Relaxed structures from a DFT study of the etch step (*C)3SiF + H(g) → (*C)2SiHF + *C• (H• breaking the Si-C back bond, from the Si side) on 4H-SiC(0001), with one F on each top Si atom

They can include metastable forms, forms that only their symmetry keeps from distorting, and reference structures, such as a clean host or a free molecule. Many lattices were held, and may come from another functional. Learned potentials proposed many of the starting structures, and made any amorphous part.

A slab (48 C, 12 F, 13 H and 48 Si atoms, net moment 1 μB), relaxed in r2SCAN+rVV10 with the first 36 atoms held:
121
Lattice="10.6518 0 0 -5.3259 9.2248 0 0 0 25" pbc="T T F"
H 0 0 6
H 5.326 0 6
H 2.663 1.537 6
H 7.989 1.537 6
H 0 3.075 6
H 5.326 3.075 6
H -2.663 4.612 6
H 2.663 4.612 6
H 0 6.15 6
H 5.326 6.15 6
H -2.663 7.687 6
H 2.663 7.687 6
C 0 0 7.098
C 5.326 0 7.098
C 2.663 1.537 7.098
C 7.989 1.537 7.098
C 0 3.075 7.098
C 5.326 3.075 7.098
C -2.663 4.612 7.098
C 2.663 4.612 7.098
C 0 6.15 7.098
C 5.326 6.15 7.098
C -2.663 7.687 7.098
C 2.663 7.687 7.098
Si 3.551 0 7.729
Si 8.877 0 7.729
Si 0.888 1.537 7.729
Si 6.214 1.537 7.729
Si -1.775 3.075 7.729
Si 3.551 3.075 7.729
Si 0.888 4.612 7.729
Si 6.213 4.612 7.729
Si -1.775 6.15 7.729
Si 3.551 6.15 7.729
Si -4.438 7.687 7.729
Si 0.888 7.687 7.729
C 3.55 -0.001 9.618
C 8.877 0 9.614
C 0.887 1.539 9.617
C 6.213 1.536 9.617
C -1.776 3.076 9.618
C 3.551 3.075 9.614
C 0.887 4.613 9.618
C 6.215 4.612 9.618
C -1.775 6.15 9.619
C 3.552 6.15 9.617
C -4.437 7.687 9.618
C 0.887 7.686 9.618
Si -0.001 0 10.245
Si 2.663 1.538 10.244
Si 7.989 1.536 10.244
Si -0.001 3.077 10.248
Si 5.325 3.074 10.244
Si 2.664 4.612 10.245
Si 5.328 6.15 10.248
Si 2.664 7.688 10.244
Si -0.001 9.223 10.248
Si -2.662 4.613 10.251
Si -0.001 6.15 10.251
Si -2.662 7.686 10.251
C -0.001 0.001 12.126
C 2.663 1.539 12.126
C 7.989 1.535 12.126
C -0.002 3.077 12.133
C 5.324 3.074 12.126
C -2.662 4.613 12.138
C 2.665 4.612 12.126
C -0.001 6.15 12.139
C 5.329 6.15 12.133
C -2.662 7.686 12.139
C 2.665 7.688 12.126
C -0.001 9.222 12.133
Si 1.773 0.004 12.76
Si -0.889 1.538 12.763
Si 4.437 1.536 12.763
Si 1.775 3.076 12.763
Si 7.099 3.071 12.76
Si -0.888 4.613 12.778
Si 4.439 4.612 12.763
Si -3.55 6.15 12.778
Si 1.78 6.15 12.76
Si -0.888 7.687 12.778
Si 4.439 7.688 12.763
Si 1.775 9.223 12.763
C 1.771 0.007 14.642
C 7.097 3.067 14.642
C 1.784 6.15 14.642
C 4.436 1.536 14.655
C 9.762 1.538 14.655
C 1.775 3.077 14.654
C -0.887 4.611 14.683
C 4.44 4.611 14.655
C 7.1 6.15 14.683
C -0.887 7.688 14.683
C 4.441 7.688 14.655
C 1.775 9.222 14.655
Si 0 0.003 15.253
Si 5.329 0.005 15.263
Si 2.661 1.539 15.253
Si 7.986 1.535 15.253
Si 0.003 3.069 15.263
Si 5.326 3.071 15.253
Si 2.666 4.613 15.253
Si 7.98 4.598 15.278
Si 0.017 6.15 15.277
Si 5.319 6.149 15.263
Si -2.672 7.702 15.277
Si 2.666 7.686 15.253
H -1.781 6.146 16.72
F 5.331 0.009 16.847
F 10.643 0.009 16.836
F 2.659 1.55 16.836
F 7.985 1.525 16.836
F 0.006 3.065 16.847
F 5.317 3.065 16.836
F 2.675 4.609 16.836
F 5.315 6.15 16.847
F 2.676 7.69 16.836
F 7.871 4.407 16.86
F 0.232 6.151 16.859
F -2.778 7.89 16.859

A slab (48 C, 12 F, 13 H and 48 Si atoms, net moment 1 μB), relaxed in r2SCAN+rVV10 with the first 36 atoms held:
121
Lattice="10.6518 0 0 -5.3259 9.2248 0 0 0 25" pbc="T T F"
H 0 0 6
H 5.326 0 6
H 2.663 1.537 6
H 7.989 1.537 6
H 0 3.075 6
H 5.326 3.075 6
H -2.663 4.612 6
H 2.663 4.612 6
H 0 6.15 6
H 5.326 6.15 6
H -2.663 7.687 6
H 2.663 7.687 6
C 0 0 7.098
C 5.326 0 7.098
C 2.663 1.537 7.098
C 7.989 1.537 7.098
C 0 3.075 7.098
C 5.326 3.075 7.098
C -2.663 4.612 7.098
C 2.663 4.612 7.098
C 0 6.15 7.098
C 5.326 6.15 7.098
C -2.663 7.687 7.098
C 2.663 7.687 7.098
Si 3.551 0 7.729
Si 8.877 0 7.729
Si 0.888 1.537 7.729
Si 6.214 1.537 7.729
Si -1.775 3.075 7.729
Si 3.551 3.075 7.729
Si 0.888 4.612 7.729
Si 6.213 4.612 7.729
Si -1.775 6.15 7.729
Si 3.551 6.15 7.729
Si -4.438 7.687 7.729
Si 0.888 7.687 7.729
C 3.551 0 9.614
C 8.876 0.001 9.618
C 0.887 1.538 9.618
C 6.215 1.537 9.618
C -1.775 3.075 9.619
C 3.552 3.075 9.617
C 0.887 4.611 9.618
C 6.215 4.613 9.618
C -1.776 6.149 9.618
C 3.551 6.15 9.614
C -4.439 7.689 9.617
C 0.887 7.686 9.617
Si -0.001 0.002 10.248
Si 5.325 0 10.245
Si 2.664 1.537 10.244
Si 5.328 3.075 10.248
Si 2.664 4.613 10.245
Si -0.001 6.148 10.248
Si 5.325 6.15 10.244
Si -2.663 7.688 10.244
Si 2.663 7.686 10.244
Si 7.989 1.539 10.251
Si -0.001 3.075 10.251
Si -2.662 4.611 10.251
C -0.002 0.003 12.133
C 5.324 -0.001 12.126
C 2.665 1.537 12.126
C 7.989 1.539 12.139
C -0.001 3.075 12.139
C 5.329 3.075 12.133
C -2.663 4.612 12.139
C 2.665 4.613 12.126
C -0.002 6.147 12.133
C 5.324 6.151 12.126
C -2.663 7.69 12.126
C 2.663 7.686 12.126
Si 1.775 0.002 12.762
Si -0.888 1.538 12.778
Si 4.439 1.537 12.762
Si 1.78 3.075 12.759
Si 7.102 3.075 12.778
Si -0.888 4.612 12.778
Si 4.439 4.613 12.762
Si 1.775 6.149 12.762
Si -3.553 6.154 12.759
Si -0.889 7.687 12.762
Si 4.437 7.689 12.762
Si 1.773 9.221 12.759
C 1.784 3.076 14.641
C -3.556 6.159 14.642
C 1.77 9.217 14.641
C 1.775 0.004 14.655
C -0.887 1.537 14.684
C 4.441 1.537 14.654
C 7.101 3.076 14.684
C -0.888 4.614 14.684
C 4.441 4.614 14.654
C 1.775 6.148 14.654
C -0.89 7.686 14.654
C 4.436 7.69 14.655
Si 2.666 1.54 15.253
Si 7.979 1.522 15.276
Si 0.018 3.076 15.276
Si 5.32 3.076 15.263
Si -2.673 4.63 15.276
Si 2.666 4.612 15.252
Si 0.003 6.156 15.263
Si 5.325 6.154 15.253
Si -2.666 7.69 15.253
Si 2.66 7.686 15.253
Si -5.323 9.22 15.263
Si -0.001 9.222 15.252
F 2.676 1.536 16.836
H -1.774 3.075 16.758
F 5.315 3.075 16.847
F 2.676 4.616 16.835
F 0.005 6.16 16.847
F 5.317 6.16 16.836
F -2.667 7.7 16.836
F 2.658 7.676 16.836
F -5.321 9.216 16.847
F -0.009 9.215 16.835
F 7.87 1.333 16.857
F 0.237 3.076 16.857
F -2.781 4.817 16.857

A slab (48 C, 12 F, 13 H and 48 Si atoms, net moment 1 μB), relaxed in r2SCAN+rVV10 with the first 36 atoms held:
121
Lattice="10.6518 0 0 -5.3259 9.2248 0 0 0 25" pbc="T T F"
H 0 0 6
H 5.326 0 6
H 2.663 1.537 6
H 7.989 1.537 6
H 0 3.075 6
H 5.326 3.075 6
H -2.663 4.612 6
H 2.663 4.612 6
H 0 6.15 6
H 5.326 6.15 6
H -2.663 7.687 6
H 2.663 7.687 6
C 0 0 7.098
C 5.326 0 7.098
C 2.663 1.537 7.098
C 7.989 1.537 7.098
C 0 3.075 7.098
C 5.326 3.075 7.098
C -2.663 4.612 7.098
C 2.663 4.612 7.098
C 0 6.15 7.098
C 5.326 6.15 7.098
C -2.663 7.687 7.098
C 2.663 7.687 7.098
Si 3.551 0 7.729
Si 8.877 0 7.729
Si 0.888 1.537 7.729
Si 6.214 1.537 7.729
Si -1.775 3.075 7.729
Si 3.551 3.075 7.729
Si 0.888 4.612 7.729
Si 6.213 4.612 7.729
Si -1.775 6.15 7.729
Si 3.551 6.15 7.729
Si -4.438 7.687 7.729
Si 0.888 7.687 7.729
C 3.551 0 9.617
C 8.876 0 9.617
C 0.888 1.537 9.617
C 6.213 1.537 9.617
C -1.775 3.075 9.617
C 3.551 3.075 9.617
C 0.888 4.612 9.617
C 6.214 4.612 9.617
C -1.775 6.15 9.617
C 3.551 6.15 9.617
C -4.438 7.687 9.617
C 0.888 7.687 9.617
Si 0 0 10.247
Si 5.326 0 10.247
Si 2.663 1.538 10.246
Si 7.989 1.537 10.246
Si 0 3.075 10.247
Si 5.326 3.075 10.246
Si -2.663 4.612 10.247
Si 2.663 4.612 10.247
Si 0 6.15 10.247
Si 5.326 6.15 10.247
Si -2.663 7.687 10.246
Si 2.663 7.687 10.247
C 0 0 12.13
C 5.326 0 12.131
C 2.663 1.538 12.13
C 7.989 1.537 12.131
C 0 3.075 12.131
C 5.326 3.075 12.131
C -2.663 4.612 12.131
C 2.663 4.612 12.13
C 0 6.15 12.131
C 5.326 6.15 12.131
C -2.663 7.687 12.131
C 2.663 7.687 12.131
Si 1.775 0.001 12.765
Si 7.101 0 12.765
Si -0.887 1.537 12.765
Si 4.439 1.537 12.765
Si 1.775 3.075 12.765
Si 7.101 3.075 12.765
Si -0.888 4.612 12.765
Si 4.438 4.612 12.766
Si 1.776 6.15 12.765
Si -3.55 6.15 12.765
Si -0.887 7.687 12.766
Si 4.438 7.687 12.765
C 1.775 0 14.658
C 7.102 0 14.659
C -0.887 1.537 14.659
C 4.439 1.538 14.658
C 1.776 3.076 14.658
C 7.102 3.075 14.658
C -0.887 4.613 14.658
C 4.438 4.613 14.658
C -3.55 6.15 14.658
C 1.776 6.15 14.658
C -0.887 7.687 14.659
C 4.439 7.688 14.658
Si 0.001 0.001 15.26
Si 5.326 0 15.26
Si 2.663 1.538 15.259
Si 7.989 1.537 15.26
Si 0 3.075 15.26
Si 5.326 3.075 15.26
Si -2.662 4.612 15.26
Si 2.664 4.613 15.26
Si 0.001 6.15 15.26
Si 5.326 6.151 15.259
Si -2.663 7.688 15.259
Si 2.663 7.688 15.259
F 0.001 0 16.843
F 5.326 0 16.843
F 2.663 1.539 16.842
F 7.989 1.538 16.843
F 0 3.077 16.843
F 5.327 3.075 16.843
F -2.662 4.612 16.843
F 2.663 4.613 16.843
F 0.002 6.151 16.843
F 5.328 6.151 16.842
F -2.664 7.688 16.843
F 2.663 7.688 16.842
H -1.768 6.17 19.196

A slab (48 C, 12 F, 13 H and 48 Si atoms, net moment 1 μB), relaxed in r2SCAN+rVV10 with the first 36 atoms held:
121
Lattice="10.6518 0 0 -5.3259 9.2248 0 0 0 25" pbc="T T F"
H 0 0 6
H 5.326 0 6
H 2.663 1.537 6
H 7.989 1.537 6
H 0 3.075 6
H 5.326 3.075 6
H -2.663 4.612 6
H 2.663 4.612 6
H 0 6.15 6
H 5.326 6.15 6
H -2.663 7.687 6
H 2.663 7.687 6
C 0 0 7.098
C 5.326 0 7.098
C 2.663 1.537 7.098
C 7.989 1.537 7.098
C 0 3.075 7.098
C 5.326 3.075 7.098
C -2.663 4.612 7.098
C 2.663 4.612 7.098
C 0 6.15 7.098
C 5.326 6.15 7.098
C -2.663 7.687 7.098
C 2.663 7.687 7.098
Si 3.551 0 7.729
Si 8.876 0 7.729
Si 0.888 1.537 7.729
Si 6.214 1.537 7.729
Si -1.775 3.075 7.729
Si 3.551 3.075 7.729
Si 0.888 4.612 7.729
Si 6.214 4.612 7.729
Si -1.775 6.15 7.729
Si 3.551 6.15 7.729
Si -4.438 7.687 7.729
Si 0.888 7.687 7.729
C 8.874 0.006 9.618
C 0.889 1.535 9.608
C 6.211 1.539 9.62
C -1.778 3.077 9.619
C 3.552 3.074 9.62
C 0.889 4.612 9.614
C 6.214 4.612 9.623
C -1.777 6.147 9.619
C 3.552 6.15 9.62
C 0.889 7.689 9.608
C 6.211 7.685 9.62
C -1.778 9.219 9.619
Si 0 0.003 10.242
Si 2.662 1.534 10.241
Si 0.002 3.07 10.235
Si 2.664 4.612 10.248
Si 0.002 6.154 10.235
Si 2.661 7.69 10.241
Si -0.001 9.222 10.242
Si 7.984 1.544 10.254
Si 5.328 3.077 10.257
Si 7.987 4.612 10.259
Si 5.327 6.148 10.257
Si -2.667 7.68 10.254
C -0.002 0.005 12.121
C 2.659 1.531 12.119
C 7.98 1.55 12.145
C 0.004 3.064 12.108
C 5.327 3.078 12.147
C 2.661 4.612 12.134
C 5.327 6.147 12.147
C 0.004 6.16 12.108
C -2.671 7.675 12.145
C 2.659 7.693 12.119
C -0.002 9.22 12.122
C -2.663 4.612 12.156
Si 4.432 1.528 12.749
Si -0.871 4.612 12.728
Si 4.432 7.697 12.749
Si 7.097 0.006 12.761
Si 9.76 1.541 12.759
Si 1.776 3.069 12.757
Si 7.099 3.089 12.812
Si 4.433 4.612 12.783
Si 7.099 6.136 12.812
Si 1.776 6.155 12.757
Si -0.891 7.683 12.759
Si -3.555 9.219 12.761
C 4.419 1.505 14.623
C -0.632 4.612 14.554
C 4.419 7.72 14.623
C 7.091 0.014 14.654
C 9.756 1.546 14.654
C 1.802 3.054 14.65
C 7.064 3.076 14.722
C 4.427 4.613 14.687
C 7.064 6.149 14.722
C 1.802 6.172 14.65
C -0.896 7.679 14.654
C -3.561 9.211 14.653
Si 10.643 0.007 15.247
Si -0.009 9.218 15.248
Si 2.661 1.51 15.251
Si 7.983 1.546 15.273
Si 5.256 3.029 15.28
Si 0.037 3.051 15.252
Si 2.65 4.613 15.263
Si 0.037 6.174 15.252
Si 5.256 6.196 15.28
Si -2.669 7.679 15.273
Si 2.661 7.715 15.251
Si 7.629 4.612 15.647
H -1.734 4.609 16.353
F 10.639 0.012 16.83
F 2.637 1.494 16.832
F 5.068 2.857 16.841
F 0.014 3.066 16.836
F 2.605 4.612 16.844
F 0.014 6.158 16.836
F 5.068 6.369 16.841
F 2.637 7.731 16.832
F -0.013 9.213 16.831
F 8.007 1.542 16.858
F -2.644 7.683 16.858
F 6.745 4.613 16.981
